Relaxed point defects in AgScMg6S8 (Fm-3m)

Each is one defect in a periodic cell, named by the atoms that it adds and removes. Nearby atoms may have rearranged, and its site needn't be the most stable one. Unless it was free, the lattice is the bulk crystal's, which may come from another functional.

Mg in place of one Ag atom (Ag3Mg25S32Sc4, charge +1), loosely relaxed in r2SCAN:
64
Lattice="0 10.5088 0 -10.5088 0 0 0 0 10.5088" pbc="T T T"
Mg -7.857 0 2.645
Mg -2.647 -0.001 2.645
S -7.882 2.624 2.622
Mg -5.253 2.631 2.629
S -2.623 2.624 2.624
Mg 0.001 2.645 2.644
S -10.506 5.251 2.551
Mg -7.872 5.254 2.63
Mg -2.632 5.254 2.629
S -7.884 7.884 2.622
Mg -5.254 7.87 2.63
S -2.622 7.885 2.621
Mg 0.001 7.856 2.646
S -10.505 10.505 2.595
S -5.252 10.506 2.551
S -5.251 5.251 2.68
S -10.505 2.552 5.249
S -5.252 2.683 5.249
Ag -10.507 5.25 5.248
S -7.823 5.251 5.249
S -2.683 5.251 5.249
S -5.252 7.822 5.249
S -10.505 7.952 5.249
S -7.952 10.505 5.25
Ag -5.249 10.506 5.248
S -2.551 10.506 5.249
Mg -7.871 2.633 5.252
Mg -2.632 2.631 5.253
Sc -5.254 5.253 5.251
Mg -7.87 7.871 5.251
Mg -2.632 7.871 5.253
Sc -10.506 10.507 5.253
S -5.251 5.251 7.822
Mg -7.856 -0.001 7.855
Mg -2.646 -0.001 7.854
Mg -10.507 2.646 7.854
S -7.883 2.623 7.883
Mg -5.253 2.632 7.869
S -2.622 2.624 7.882
S -10.506 5.251 7.95
Mg -7.87 5.254 7.867
Mg -2.631 5.254 7.869
Mg -10.507 7.856 7.856
S -7.882 7.884 7.881
Mg -5.253 7.87 7.868
S -2.623 7.883 7.883
S -10.506 10.506 7.91
S -5.251 10.505 7.949
Mg -10.507 -0.001 10.507
S -10.507 2.597 10.503
Mg -7.856 2.648 10.507
S -5.252 2.552 10.503
Mg -2.647 2.646 10.508
Sc -10.507 5.254 10.505
S -7.952 5.251 10.503
Ag -5.251 5.252 10.504
S -2.551 5.251 10.502
S -10.505 7.91 10.504
Mg -7.856 7.858 10.505
Mg -2.645 7.856 10.507
S -5.25 7.953 10.502
S -7.91 10.505 10.505
Sc -5.253 10.508 10.505
S -2.596 10.505 10.502

Mg in place of one Sc atom (Ag4Mg25S32Sc3, charge -1), relaxed in r2SCAN:
64
Lattice="0 10.5088 0 -10.5088 0 0 0 0 10.5088" pbc="T T T"
Mg -7.873 2.633 -0.001
S -5.251 0.003 2.555
Mg -2.632 0.001 2.629
Mg -10.507 2.635 2.63
S -7.887 2.618 2.62
S -2.618 2.622 2.619
S -10.502 5.255 2.555
Mg -10.507 7.874 2.629
S -7.886 7.887 2.618
S -2.618 7.889 2.618
Mg -7.871 10.507 2.63
S -10.506 0 2.683
Mg -5.254 2.655 2.651
Mg -7.851 5.253 2.652
S -5.252 5.253 2.689
Mg -2.656 5.255 2.652
Mg -5.253 7.851 2.653
S -2.553 0.003 5.248
Ag -10.506 5.254 5.25
S -2.692 5.253 5.25
S -10.503 7.951 5.248
Ag -5.247 10.505 5.25
Sc -10.505 0 5.251
S 0 2.557 5.25
Mg -7.849 2.656 5.253
S -5.252 2.692 5.25
Mg -2.653 2.655 5.253
S -7.814 5.254 5.25
Mg -5.254 5.253 5.253
S -5.252 7.813 5.251
Mg -7.85 7.852 5.252
Mg -2.654 7.85 5.251
S -7.948 10.505 5.251
S -10.506 -0.001 7.819
Mg -5.253 2.656 7.847
Mg -7.85 5.253 7.847
S -5.252 5.253 7.815
Mg -2.654 5.253 7.849
Mg -5.254 7.851 7.849
Mg -2.632 -0.001 7.868
S -7.888 2.619 7.888
S -2.621 2.619 7.887
Mg 0 2.633 7.87
S -0.001 5.253 7.948
S -7.889 7.886 7.887
S -2.62 7.888 7.884
Mg 0 7.873 7.868
Mg -7.872 10.507 7.87
S -5.253 10.505 7.947
S -7.818 0 10.504
S -5.253 2.556 10.507
Mg -2.633 2.634 10.507
S -10.507 2.686 10.504
S -7.952 5.253 10.507
Ag -5.257 5.253 10.505
S -2.557 5.255 10.501
Sc -0.001 5.253 10.506
S -10.506 7.819 10.504
Mg -7.871 7.873 10.506
Mg -2.631 7.874 10.505
S -5.25 7.95 10.501
Ag -10.505 10.507 10.503
Sc -5.252 10.507 10.506
S -2.685 10.507 10.504

Sc in place of one S atom (Ag4Mg24S31Sc5, charge +1), relaxed in r2SCAN:
64
Lattice="0 10.5088 0 -10.5088 0 0 0 0 10.5088" pbc="T T T"
S -2.932 0.018 0.023
S -5.431 7.977 0.036
S -5.409 2.593 0.077
Mg -2.702 2.621 0.057
Mg -7.981 2.714 0.103
S -0.071 2.657 0.123
S -2.659 5.246 0.099
S -8.037 5.282 0.094
Ag -5.329 5.272 0.09
Sc -0.095 5.268 0.117
Mg -8.02 7.875 0.079
S -0.072 7.864 0.114
Mg -2.676 7.953 0.077
Ag -9.048 0.057 0.157
Mg -2.345 0.22 2.332
Mg -5.528 7.684 2.478
S -5.535 0.091 2.584
S -2.621 7.771 2.616
Mg -5.355 2.632 2.671
S -2.717 2.648 2.729
S -7.971 2.682 2.742
Mg -0.045 2.655 2.728
Mg -8.006 5.245 2.728
Mg -2.689 5.224 2.707
S -0.081 5.263 2.682
S -7.996 7.858 2.739
Mg -0.067 7.912 2.708
Mg -7.995 0.025 2.755
S 0 0.013 2.816
S -5.339 5.227 2.806
Ag -3.951 9.323 3.94
S -7.916 0.022 5.323
Mg -8.002 2.708 5.332
S -5.324 2.662 5.344
Mg -7.978 7.856 5.339
Mg -2.649 2.629 5.371
S -0.059 2.592 5.384
S -2.78 5.235 5.361
S -7.877 5.273 5.367
Sc -5.334 5.272 5.368
Ag -0.062 5.263 5.366
S -5.393 7.865 5.414
S -0.026 7.968 5.391
Sc -10.488 0.038 5.484
S -2.586 0.08 5.533
Mg -2.472 7.704 5.549
Mg -5.493 0.211 5.56
S -5.345 5.269 7.906
Sc -7.99 0.035 7.97
S -5.326 0.021 7.961
Mg -0.101 2.646 8.036
S -7.964 2.667 7.957
Mg -5.328 2.683 8.023
S -2.722 2.668 7.989
Mg -2.703 5.24 8.027
Mg -7.985 5.273 7.989
S -7.964 7.893 7.968
Mg -5.331 7.876 7.994
S -2.714 7.865 8.021
Mg -2.644 0.028 8.061
S -0.07 0.026 8.086
S -0.084 5.277 8.058
Mg -0.069 7.915 8.062
Sc -5.595 0.046 10.502

Sc in place of one S atom (Ag4Mg24S31Sc5, charge +3), loosely relaxed in r2SCAN:
64
Lattice="0 10.5088 0 -10.5088 0 0 0 0 10.5088" pbc="T T T"
Ag -1.368 1.429 1.402
S -10.455 5.261 2.5
S -10.304 10.374 2.546
S -5.28 10.478 2.492
S -7.807 2.582 2.58
Mg -5.264 2.631 2.633
S -5.214 5.246 2.643
Mg -7.779 5.277 2.595
Mg -2.605 5.278 2.631
Mg -10.442 7.794 2.641
Mg -5.254 7.808 2.6
S -2.569 7.848 2.589
S -7.839 7.872 2.571
Mg -7.766 10.465 2.658
S -2.756 2.751 2.764
Mg -10.21 2.885 2.888
Mg -2.885 10.267 2.863
S -5.213 2.646 5.245
Ag -10.45 5.238 5.238
S -7.772 5.214 5.211
Sc -5.2 5.223 5.223
S -2.622 5.243 5.245
Mg -7.801 7.836 5.22
S -5.19 7.799 5.212
S -10.451 7.92 5.21
Sc -10.417 10.448 5.203
S -7.895 10.477 5.233
Ag -5.211 10.477 5.237
S -10.455 2.501 5.265
Mg -7.777 2.595 5.273
Mg -2.603 2.626 5.282
Mg -2.581 7.813 5.269
S -2.479 10.476 5.26
Mg -10.435 2.645 7.795
Mg -5.25 2.602 7.805
S -2.564 2.582 7.845
Mg -7.8 5.221 7.833
S -5.188 5.213 7.8
Mg -2.58 5.268 7.812
Mg -10.437 7.778 7.77
S -7.824 7.844 7.845
Mg -5.2 7.824 7.824
Mg -7.763 10.453 7.824
Mg -2.625 10.463 7.812
S -7.83 2.575 7.865
S -10.456 5.218 7.918
S -2.556 7.861 7.865
S -10.409 10.453 7.862
S -5.226 10.472 7.928
Mg -2.894 2.878 10.256
Sc -10.168 10.348 10.348
S -10.301 2.542 10.364
Sc -10.409 5.201 10.447
Sc -5.211 10.446 10.445
S -2.569 10.379 10.392
S -5.281 2.488 10.48
Mg -7.772 2.646 10.461
S -7.889 5.23 10.478
Ag -5.213 5.239 10.475
S -2.474 5.26 10.478
Mg -7.757 7.818 10.451
Mg -2.628 7.81 10.471
S -10.406 7.856 10.451
S -5.226 7.926 10.469

Sc in place of one S atom (Ag4Mg24S31Sc5, charge +5), loosely relaxed in r2SCAN:
64
Lattice="0 10.5088 0 -10.5088 0 0 0 0 10.5088" pbc="T T T"
Mg -2.624 7.707 0.008
S -0.157 7.714 0.059
Mg -7.542 7.559 0.202
Ag -1.229 1.39 1.358
S -10.196 10.322 2.448
S -5.324 10.444 2.391
S -10.435 5.25 2.499
S -7.785 2.571 2.569
Mg -5.24 2.62 2.623
Mg -7.803 5.238 2.646
Mg -2.616 5.227 2.628
Mg -10.503 7.788 2.647
S -7.811 7.871 2.56
S -2.728 2.67 2.683
S -5.247 5.234 2.655
Mg -5.199 7.794 2.662
S -2.613 7.82 2.658
Mg -2.897 10.285 2.777
Mg -7.748 10.503 2.817
Mg -10.21 2.879 2.883
Mg -7.826 7.817 5.025
Sc -10.464 10.442 5.134
Ag -5.171 10.495 5.143
Mg -7.8 2.646 5.237
Mg -2.614 2.624 5.232
S -5.244 2.654 5.23
Sc -5.231 5.237 5.237
S -2.667 5.231 5.234
Ag -0.022 5.22 5.22
S -7.903 10.432 5.225
S -2.503 10.47 5.163
S -10.437 2.498 5.252
S -7.815 5.261 5.261
S -5.298 7.822 5.297
Mg -2.582 7.802 5.258
S -10.37 7.912 5.266
Mg -7.548 0.202 7.557
Mg -2.625 0.004 7.706
S -0.155 0.051 7.712
Mg -10.5 2.648 7.783
Mg -5.199 2.66 7.789
S -2.611 2.655 7.82
Mg -7.824 5.028 7.816
S -5.293 5.293 7.826
Mg -2.582 5.259 7.802
Mg -5.003 7.841 7.841
S -2.538 7.83 7.827
Mg -0.009 7.827 7.825
S -7.809 2.562 7.868
S -10.367 5.273 7.914
S -5.126 10.453 7.886
S -8.238 8.928 8.93
Sc -10.212 10.113 10.11
S -10.177 2.444 10.306
Mg -2.905 2.786 10.276
S -5.32 2.386 10.446
Sc -10.462 5.139 10.443
S -7.9 5.229 10.428
S -5.122 7.88 10.448
Sc -4.946 10.38 10.381
S -2.486 10.359 10.366
Mg -7.738 2.82 10.503
Ag -5.173 5.134 10.503
S -2.5 5.163 10.465

Sc in place of one S atom (Ag4Mg24S31Sc5, charge -1), relaxed in r2SCAN:
64
Lattice="0 10.5088 0 -10.5088 0 0 0 0 10.5088" pbc="T T T"
Ag -1.243 1.068 1.055
S -10.482 5.269 2.535
Mg -7.756 10.472 2.465
S -5.26 10.489 2.549
Mg -5.218 2.598 2.599
Mg -7.771 5.249 2.617
Mg -2.579 5.243 2.617
Mg -10.4 7.85 2.634
Mg -5.234 7.842 2.582
S -2.554 7.853 2.622
S -2.59 2.629 2.654
S -7.808 2.72 2.721
S -5.146 5.225 2.669
S -7.81 7.754 2.729
S -10.301 10.415 2.666
Mg -10.302 2.78 2.774
Mg -2.851 10.332 2.812
S -5.153 2.669 5.228
S -7.727 5.227 5.224
Sc -5.182 5.233 5.234
S -2.598 5.228 5.229
Mg -7.786 7.841 5.241
S -5.139 7.785 5.229
S -10.47 7.93 5.249
Ag -5.262 10.474 5.226
S -10.484 2.533 5.265
Mg -7.778 2.616 5.251
Mg -2.582 2.609 5.25
Ag -10.389 5.248 5.252
Mg -2.559 7.835 5.267
Sc -10.425 10.476 5.258
S -7.913 10.492 5.269
S -2.491 10.487 5.29
Mg -10.408 2.631 7.848
Mg -5.243 2.582 7.841
S -2.558 2.627 7.848
S -7.819 2.723 7.759
Mg -7.79 5.238 7.841
S -5.143 5.223 7.787
Mg -2.563 5.26 7.841
S -7.815 7.751 7.753
Mg -10.417 7.851 7.848
S -10.475 5.249 7.931
S -2.549 7.835 7.851
Mg -5.205 7.869 7.871
S -10.453 10.495 7.896
Mg -7.715 10.484 7.868
S -5.183 10.486 7.886
Mg -2.607 10.471 7.943
Mg -2.852 2.801 10.321
S -10.298 2.674 10.416
Sc -9.387 10.416 10.373
S -2.962 10.401 10.417
Sc -5.958 10.467 10.436
Mg -7.75 2.509 10.489
S -5.258 2.56 10.489
Sc -10.426 5.299 10.474
S -7.912 5.262 10.495
Ag -5.261 5.265 10.47
S -2.491 5.269 10.501
S -10.429 7.901 10.497
Mg -7.725 7.898 10.499
S -5.186 7.905 10.486
Mg -2.61 7.931 10.481

Sc in place of one S atom (Ag4Mg24S31Sc5, charge -3), loosely relaxed in r2SCAN:
64
Lattice="0 10.5088 0 -10.5088 0 0 0 0 10.5088" pbc="T T T"
S -7.745 0.08 0.034
S -10.43 2.763 0.035
Ag -5.281 5.228 0.014
Mg -2.597 7.911 0.023
Mg -2.551 2.649 0.059
Mg -7.859 7.958 0.06
Sc -8.932 1.576 1.767
Mg -5.835 2.476 2.464
Mg -8.034 4.674 2.463
Mg -2.558 0.028 2.643
Mg -2.741 5.268 2.603
S -0.084 5.515 2.557
Mg -5.241 7.768 2.603
Mg -10.481 7.951 2.643
S -4.994 10.425 2.556
S -0.132 10.377 2.571
S -2.581 2.689 2.658
S -5.315 5.194 2.682
S -2.688 7.821 2.651
S -7.82 7.928 2.659
Mg -0.224 3.175 3.214
Mg -7.334 10.285 3.214
Mg -8.084 2.425 4.524
Sc -10.29 0.219 5.027
S -5.287 2.678 5.237
S -7.831 5.221 5.237
Sc -5.288 5.221 5.235
Mg -2.598 7.911 5.244
Ag -5.132 0.017 5.287
S -2.473 0.019 5.256
Mg -2.729 2.603 5.297
S -2.714 5.256 5.268
Ag -10.491 5.377 5.286
Mg -7.905 7.779 5.298
S -5.253 7.795 5.268
S -10.49 8.036 5.256
S -0.175 2.694 5.587
S -7.815 10.334 5.587
S -10.482 0.027 7.744
Mg -5.255 2.596 7.828
S -7.843 2.667 7.845
S -5.259 5.249 7.816
Mg -7.913 5.254 7.828
Mg -2.57 0.018 7.862
S -2.66 2.641 7.944
Mg -2.638 5.256 7.874
S -7.868 7.849 7.945
Mg -10.492 7.939 7.861
Mg -5.253 7.87 7.874
S -2.617 7.892 7.852
Mg -7.87 0.042 8.019
Mg -10.467 2.639 8.019
S -0.036 5.313 7.957
S -5.195 10.473 7.957
Mg -7.56 2.949 10.254
Ag -0.015 10.492 10.325
S -5.088 2.533 10.475
S -2.592 5.313 10.489
Sc -0.032 5.298 10.505
S -7.976 5.421 10.474
S -5.196 7.917 10.489
S -0.006 7.86 10.487
Sc -5.211 10.477 10.505
S -2.648 10.503 10.487

Sc in place of one S atom (Ag4Mg24S31Sc5, charge +2, atomic moments summing to 0.7 μB), relaxed in r2SCAN:
64
Lattice="0 10.5088 0 -10.5088 0 0 0 0 10.5088" pbc="T T T"
Sc -5.514 0.046 0.035
S -2.898 0.017 0.017
S -5.424 7.992 0.045
S -5.413 2.577 0.081
Mg -2.69 2.638 0.059
Mg -7.988 2.732 0.12
S -0.068 2.655 0.117
S -8.027 5.285 0.099
Ag -5.325 5.267 0.091
S -2.656 5.254 0.098
Sc -0.089 5.27 0.109
Mg -8.019 7.858 0.083
Mg -2.667 7.936 0.068
S -0.065 7.874 0.105
Ag -9.059 0.055 0.16
Mg -2.342 0.202 2.335
Mg -5.531 7.656 2.477
S -5.517 0.112 2.623
S -2.609 7.795 2.606
S -2.713 2.635 2.721
S -7.97 2.667 2.745
Mg -5.348 2.653 2.681
Mg -0.047 2.669 2.719
Mg -8.008 5.242 2.729
Mg -2.685 5.228 2.703
S -0.081 5.265 2.678
S -7.989 7.877 2.735
Mg -0.057 7.897 2.698
S -10.495 0.014 2.792
Mg -7.986 0.027 2.768
S -5.338 5.221 2.807
Ag -3.965 9.285 3.949
Mg -8.01 2.72 5.337
Mg -7.985 7.845 5.342
S -7.955 0.021 5.366
Sc -0.038 0.04 5.428
S -0.067 2.579 5.379
S -5.339 2.664 5.357
Mg -2.662 2.653 5.363
S -2.785 5.228 5.354
S -7.889 5.275 5.369
Sc -5.343 5.272 5.372
Ag -0.07 5.262 5.358
S -5.408 7.867 5.427
S -0.035 7.984 5.379
S -2.63 0.102 5.505
Mg -5.503 0.218 5.549
Mg -2.473 7.675 5.551
S -5.348 5.272 7.914
Sc -7.969 0.031 8.023
S -5.337 0.02 7.973
Mg -2.64 0.028 8.049
S -0.063 0.025 8.009
S -7.96 2.648 7.973
Mg -5.321 2.704 8.026
S -2.722 2.659 7.988
Mg -0.102 2.657 8.034
Mg -2.703 5.237 8.025
Mg -7.984 5.272 7.996
S -0.082 5.277 8.048
S -7.962 7.904 7.977
Mg -5.327 7.856 8
S -2.713 7.877 8.013
Mg -0.071 7.901 8.057

Sc in place of one S atom (Ag4Mg24S31Sc5, charge +4, atomic moments summing to 0.4 μB), relaxed in r2SCAN:
64
Lattice="0 10.5088 0 -10.5088 0 0 0 0 10.5088" pbc="T T T"
Ag -1.368 1.467 1.435
S -10.446 5.275 2.494
S -7.838 7.896 2.539
S -10.298 10.384 2.513
S -5.292 10.478 2.465
S -7.798 2.563 2.56
Mg -5.268 2.638 2.64
S -5.227 5.248 2.647
Mg -7.781 5.29 2.612
Mg -2.609 5.276 2.644
Mg -10.447 7.807 2.64
Mg -5.252 7.807 2.607
S -2.571 7.845 2.578
S -2.777 2.754 2.774
Mg -7.768 10.471 2.76
Mg -10.19 2.905 2.907
Mg -2.897 10.265 2.885
S -5.227 2.648 5.247
Ag -10.467 5.234 5.235
S -7.785 5.218 5.218
Sc -5.206 5.233 5.232
S -2.631 5.246 5.247
Mg -7.804 7.823 5.223
S -5.202 7.813 5.216
S -10.442 7.919 5.208
Sc -10.427 10.441 5.174
S -7.892 10.475 5.224
Ag -5.186 10.485 5.245
S -10.446 2.493 5.276
Mg -7.779 2.612 5.287
Mg -2.606 2.64 5.284
Mg -2.583 7.805 5.266
S -2.476 10.478 5.267
Mg -7.755 10.457 7.694
Mg -10.444 2.641 7.803
Mg -5.252 2.606 7.804
S -2.57 2.575 7.843
Mg -7.802 5.226 7.821
S -5.201 5.214 7.815
Mg -2.582 5.269 7.804
Mg -10.444 7.766 7.764
Mg -5.203 7.821 7.822
S -10.395 10.442 7.828
Mg -2.629 10.461 7.786
S -7.834 2.539 7.894
S -10.444 5.211 7.918
S -7.828 7.881 7.879
S -2.561 7.866 7.867
S -5.237 10.471 7.95
Mg -2.905 2.894 10.253
Sc -10.313 10.319 10.319
S -10.281 2.514 10.37
Sc -10.426 5.177 10.441
S -10.392 7.83 10.446
Sc -5.035 10.444 10.443
S -2.506 10.378 10.387
S -5.288 2.461 10.48
Mg -7.761 2.762 10.47
S -7.892 5.226 10.474
Ag -5.193 5.245 10.488
S -2.475 5.264 10.479
Mg -7.754 7.696 10.456
Mg -2.631 7.784 10.467
S -5.235 7.948 10.47

Sc in place of one S atom (Ag4Mg24S31Sc5, charge -2, atomic moments summing to 0.6 μB), loosely relaxed in r2SCAN:
64
Lattice="0 10.5088 0 -10.5088 0 0 0 0 10.5088" pbc="T T T"
S -7.757 0.034 0.038
S -10.475 2.752 0.038
Ag -5.244 5.266 0.001
Mg -2.603 7.906 0.02
Mg -2.557 2.652 0.059
Mg -7.857 7.952 0.059
Sc -8.922 1.587 1.731
Mg -5.8 2.485 2.493
Mg -8.024 4.709 2.493
Mg -2.557 0.03 2.649
Mg -2.74 5.266 2.607
S -0.066 5.508 2.557
Mg -5.244 7.769 2.607
S -2.682 7.827 2.638
Mg -10.479 7.952 2.649
S -5.001 10.443 2.557
S -0.113 10.396 2.577
S -2.597 2.685 2.668
S -5.317 5.193 2.67
S -7.824 7.912 2.668
Mg -0.239 3.165 3.195
Mg -7.344 10.27 3.195
Mg -8.085 2.424 4.556
Sc -10.337 0.172 5.068
S -5.299 2.666 5.221
S -7.843 5.21 5.221
Sc -5.295 5.214 5.223
Mg -2.607 7.902 5.247
Ag -5.145 0.004 5.289
S -2.487 0.012 5.261
Mg -2.728 2.603 5.297
S -2.715 5.257 5.26
Ag -10.505 5.364 5.289
Mg -7.906 7.78 5.297
S -5.252 7.794 5.26
S -10.497 8.022 5.261
S -0.133 2.672 5.571
S -7.837 10.375 5.571
S -10.484 0.025 7.759
Mg -5.255 2.602 7.812
S -5.259 5.25 7.809
Mg -7.907 5.254 7.812
Mg -2.576 0.018 7.861
S -2.657 2.641 7.93
S -7.842 2.667 7.88
Mg -2.638 5.253 7.868
Mg -10.491 7.932 7.861
S -7.867 7.852 7.93
Mg -5.256 7.871 7.868
S -2.62 7.889 7.872
Mg -7.866 0.04 8.014
Mg -10.469 2.642 8.014
S -0.026 5.308 7.962
S -5.2 10.483 7.961
Mg -7.509 3 10.262
Ag -0.036 10.473 10.329
S -2.658 0.003 10.493
S -5.078 2.555 10.471
S -2.569 5.297 10.491
Sc -0.01 5.304 10.505
S -7.954 5.431 10.471
S -10.506 7.851 10.493
S -5.212 7.94 10.491
Sc -5.205 10.499 10.505

One Mg vacancy (Ag8Mg47S64Sc8, charge -2), relaxed in r2SCAN:
127
Lattice="-10.5088 0 10.5088 0 10.5088 10.5088 -10.5088 10.5088 0" pbc="T T T"
Ag -5.253 5.239 0.015
Mg -7.894 7.889 0.008
Ag -0.004 0.096 0.095
Mg -2.564 2.624 0.068
Mg -2.564 0.068 2.624
Mg -5.239 2.627 2.628
S -2.745 2.628 2.627
Mg -2.565 5.187 2.631
Mg -7.878 5.265 2.629
S -7.87 7.878 2.629
Mg -5.258 7.881 2.627
Mg -7.957 10.577 2.624
S -5.264 5.272 2.697
Mg -10.511 7.887 2.653
S -10.515 10.382 2.702
Ag -5.253 0.014 5.239
Mg -2.564 2.632 5.187
Ag -0.002 5.161 5.16
Mg -2.628 7.873 5.249
Sc -10.513 10.555 5.207
Mg -7.957 13.138 5.185
Mg -7.877 2.629 5.264
S -5.265 2.697 5.273
Ag -10.517 5.262 5.262
S -7.826 5.258 5.258
Sc -5.258 5.253 5.253
S -2.698 5.264 5.263
S -5.261 7.823 5.262
Mg -13.132 7.889 5.251
S -10.515 7.944 5.29
Mg -7.897 7.89 5.251
S -13.083 10.504 5.259
S -7.943 10.503 5.259
S -10.516 13.062 5.382
S -5.261 5.262 7.822
S -10.515 10.474 7.819
Mg -7.894 0.008 7.888
S -7.869 2.631 7.877
Mg -5.257 2.628 7.881
Mg -10.511 2.654 7.886
Mg -2.628 5.249 7.873
Mg -13.132 5.251 7.889
S -10.514 5.29 7.944
Mg -7.897 5.252 7.89
S -13.154 7.882 7.881
Mg -10.511 7.882 7.882
S -7.869 7.882 7.881
Mg -5.255 7.882 7.882
S -2.634 7.883 7.881
Mg -0.003 7.882 7.882
S -15.771 10.502 7.942
Mg -13.132 10.512 7.873
Mg -7.897 10.513 7.873
S -5.261 10.502 7.941
Mg -2.628 10.515 7.89
S -13.154 13.135 7.887
Mg -10.512 13.11 7.877
S -7.87 13.135 7.886
Mg -5.258 13.136 7.882
S -10.517 15.773 7.937
Mg -7.894 15.755 7.874
S -10.516 2.702 10.381
S -13.081 5.259 10.504
S -7.943 5.261 10.503
S -10.515 7.819 10.473
S -15.77 7.942 10.501
Mg -13.132 7.874 10.512
Mg -7.897 7.874 10.512
S -5.261 7.941 10.501
Mg -2.628 7.891 10.514
S -18.326 10.5 10.5
Sc -15.769 10.511 10.511
S -13.204 10.506 10.505
Ag -10.517 10.502 10.502
S -7.825 10.506 10.506
Sc -5.257 10.511 10.51
S -2.698 10.501 10.5
S -15.765 13.068 10.491
Mg -13.154 13.135 10.497
Mg -7.878 13.134 10.498
S -5.265 13.067 10.491
S -10.514 13.202 10.508
Ag -15.778 15.75 10.523
S -13.078 15.767 10.506
Sc -10.514 15.778 10.494
S -7.95 15.765 10.507
S -10.517 18.335 10.499
Mg -7.957 2.625 10.577
Sc -10.512 5.208 10.556
Mg -7.958 5.186 13.138
S -10.517 5.381 13.061
S -13.154 7.887 13.136
Mg -10.511 7.877 13.11
S -7.87 7.888 13.133
Mg -5.258 7.882 13.135
S -15.766 10.492 13.068
Mg -13.154 10.498 13.134
Mg -7.878 10.499 13.134
S -5.266 10.491 13.067
S -18.28 13.136 13.135
Mg -15.788 13.136 13.135
S -13.148 13.137 13.135
Mg -10.517 13.136 13.136
S -7.881 13.136 13.135
Mg -13.154 15.775 13.137
S -10.515 15.764 13.07
S -13.154 18.384 13.136
S -10.513 10.508 13.202
S -15.765 15.781 13.204
Ag -15.776 10.522 15.749
S -10.517 7.938 15.773
Mg -7.894 7.875 15.755
S -13.078 10.506 15.767
Sc -10.515 10.495 15.777
S -7.95 10.507 15.765
Mg -13.154 13.137 15.774
S -10.513 13.07 15.764
S -15.765 13.204 15.78
S -18.325 15.771 15.771
Sc -15.769 15.76 15.76
S -13.204 15.766 15.766
S -15.771 18.33 15.77
S -10.517 10.5 18.334
S -15.77 15.77 18.329
S -13.154 13.135 18.384
S -18.389 18.389 18.39
Mg -15.766 18.39 18.39
